Relaxed surfaces of RuSi3Ge8Y12 (Amm2)

Miller indices refer to the conventional cell with roughly a = 7.8 Å, b = 12.8 Å, c = 10.7 Å. A slab's termination, or an adsorbate's site, needn't be the most stable one. Unless it was free, the lattice is the bulk crystal's, which may come from another functional.

A (001) slab (16 Ge, 2 Ru, 6 Si and 24 Y atoms), relaxed in RPBE with the first 24 atoms held:
48
Lattice="7.9914 0 0 0 12.9479 0 0 0 23.8026" pbc="T T F"
Y 2.003 0 6.547
Y 5.988 0 6.547
Y 1.93 4.489 6.46
Y 6.061 4.489 6.46
Y 1.93 8.459 6.46
Y 6.061 8.459 6.46
Ge 0 2.183 6.906
Ge 3.996 2.227 6.885
Ge 3.996 10.721 6.885
Ge 0 10.765 6.906
Ru 0 6.474 7.184
Si 3.996 6.474 7.268
Si 2.008 6.474 8.708
Si 5.983 6.474 8.708
Ge 2.003 2.17 8.798
Ge 5.989 2.17 8.798
Ge 2.003 10.778 8.798
Ge 5.989 10.778 8.798
Y 3.996 0 9.432
Y 0 4.369 9.355
Y 3.996 4.358 9.416
Y 0 8.579 9.355
Y 3.996 8.59 9.416
Y 0 0 9.506
Y 1.973 2.117 11.814
Y 6.018 2.117 11.814
Y 2.021 6.474 11.821
Y 5.97 6.474 11.821
Y 1.973 10.831 11.814
Y 6.018 10.831 11.814
Ge 0 4.333 12.4
Ge 3.996 4.278 12.421
Ge 0 8.615 12.4
Ge 3.996 8.67 12.421
Ru 0 0 12.614
Si 3.996 0 12.551
Si 2.038 0 14.071
Si 5.953 0 14.071
Ge 2.001 4.296 14.327
Ge 5.99 4.296 14.327
Ge 2.001 8.652 14.327
Ge 5.99 8.652 14.327
Y 0 2.082 14.63
Y 0 10.866 14.63
Y 3.996 2.091 14.722
Y 0 6.474 14.715
Y 3.996 6.474 14.72
Y 3.996 10.857 14.722

A (001) slab with N added as an adsorbate (16 Ge, 1 N, 2 Ru, 6 Si and 24 Y atoms), relaxed in RPBE with the first 24 atoms held:
49
Lattice="7.9914 0 0 0 12.9479 0 0 0 23.8026" pbc="T T F"
Y 3.996 2.104 6.573
Y 0 6.474 6.605
Y 3.996 6.474 6.61
Y 3.996 10.844 6.573
Y 0 2.093 6.673
Y 0 10.855 6.673
Ge 2 4.298 6.997
Ge 5.991 4.298 6.997
Ge 2 8.65 6.997
Ge 5.991 8.65 6.997
Si 2.019 0 7.204
Si 5.972 0 7.204
Si 3.996 0 8.68
Ru 0 0 8.759
Ge 0 4.316 8.926
Ge 3.996 4.283 8.905
Ge 0 8.632 8.926
Ge 3.996 8.664 8.905
Y 1.963 2.08 9.478
Y 6.028 2.08 9.478
Y 2.001 6.474 9.506
Y 5.99 6.474 9.506
Y 1.963 10.868 9.478
Y 6.028 10.868 9.478
Y 3.996 4.255 11.82
Y 3.996 8.69 11.821
Y 0 0 11.87
Y 3.995 0.001 11.919
Y 0 4.324 11.969
Y 0 8.624 11.967
Si 1.93 6.475 12.465
Si 6.062 6.476 12.464
Ge 1.997 2.174 12.636
Ge 5.993 2.174 12.635
Ge 1.998 10.775 12.634
Ge 5.993 10.775 12.634
Si 3.996 6.47 13.611
Ru -0.001 6.472 14.055
Ge 3.995 2.249 14.487
Ge 7.99 2.271 14.507
Ge 0 10.675 14.503
Ge 3.996 10.696 14.486
Y 1.976 -0.001 14.83
Y 6.015 -0.001 14.83
Y 2.125 4.711 14.901
Y 5.87 4.707 14.898
Y 2.125 8.235 14.903
Y 5.867 8.235 14.903
N 3.993 6.477 15.393

A (001) slab with N added as an adsorbate (16 Ge, 1 N, 2 Ru, 6 Si and 24 Y atoms), relaxed in RPBE with the first 24 atoms held:
49
Lattice="7.9914 0 0 0 12.9479 0 0 0 23.8026" pbc="T T F"
Y 3.996 2.104 6.573
Y 0 6.474 6.605
Y 3.996 6.474 6.61
Y 3.996 10.844 6.573
Y 0 2.093 6.673
Y 0 10.855 6.673
Ge 2 4.298 6.997
Ge 5.991 4.298 6.997
Ge 2 8.65 6.997
Ge 5.991 8.65 6.997
Si 2.019 0 7.204
Si 5.972 0 7.204
Si 3.996 0 8.68
Ru 0 0 8.759
Ge 0 4.316 8.926
Ge 3.996 4.283 8.905
Ge 0 8.632 8.926
Ge 3.996 8.664 8.905
Y 1.963 2.08 9.478
Y 6.028 2.08 9.478
Y 2.001 6.474 9.506
Y 5.99 6.474 9.506
Y 1.963 10.868 9.478
Y 6.028 10.868 9.478
Y 0.007 0 11.848
Y 4.016 0 11.894
Y 3.962 4.329 11.872
Y 3.962 8.619 11.872
Y 0.017 4.373 11.96
Y 0.017 8.575 11.96
Ge 6.01 2.183 12.546
Si 1.986 6.474 12.516
Si 6.017 6.474 12.518
Ge 6.01 10.765 12.546
Ge 2.007 2.17 12.583
Ge 2.007 10.778 12.583
Si 4.034 6.474 13.943
Ru 7.926 6.474 14.212
Ge 4.034 2.204 14.434
Ge 4.034 10.744 14.434
Ge 0.024 2.215 14.459
Ge 0.024 10.732 14.459
Y 2.016 0 14.791
Y 6.031 0 14.796
Y 6.026 4.489 14.769
Y 6.026 8.459 14.769
Y 2.064 4.54 14.971
Y 2.064 8.407 14.971
N 1.272 6.474 15.64

A (001) slab (16 Ge, 2 Ru, 6 Si and 24 Y atoms), relaxed in RPBE with the first 24 atoms held:
48
Lattice="7.9914 0 0 0 12.9479 0 0 0 23.8026" pbc="T T F"
Y 3.996 2.104 6.573
Y 0 6.474 6.605
Y 3.996 6.474 6.61
Y 3.996 10.844 6.573
Y 0 2.093 6.673
Y 0 10.855 6.673
Ge 2 4.298 6.997
Ge 5.991 4.298 6.997
Ge 2 8.65 6.997
Ge 5.991 8.65 6.997
Si 2.019 0 7.204
Si 5.972 0 7.204
Si 3.996 0 8.68
Ru 0 0 8.759
Ge 0 4.316 8.926
Ge 3.996 4.283 8.905
Ge 0 8.632 8.926
Ge 3.996 8.664 8.905
Y 1.963 2.08 9.478
Y 6.028 2.08 9.478
Y 2.001 6.474 9.506
Y 5.99 6.474 9.506
Y 1.963 10.868 9.478
Y 6.028 10.868 9.478
Y 0 0 11.844
Y 3.996 0 11.894
Y 3.996 4.343 11.881
Y 0 4.356 11.934
Y 0 8.592 11.934
Y 3.996 8.605 11.881
Ge 2.008 2.181 12.571
Ge 5.983 2.181 12.571
Si 1.991 6.474 12.55
Si 6.001 6.474 12.55
Ge 2.008 10.767 12.571
Ge 5.983 10.767 12.571
Si 3.996 6.474 13.983
Ru 0 6.474 14.09
Ge 0 2.195 14.441
Ge 0 10.753 14.441
Ge 3.996 2.238 14.465
Ge 3.996 10.71 14.465
Y 2.003 0 14.79
Y 5.989 0 14.79
Y 1.929 4.513 14.841
Y 6.062 4.513 14.841
Y 1.929 8.435 14.841
Y 6.062 8.435 14.841
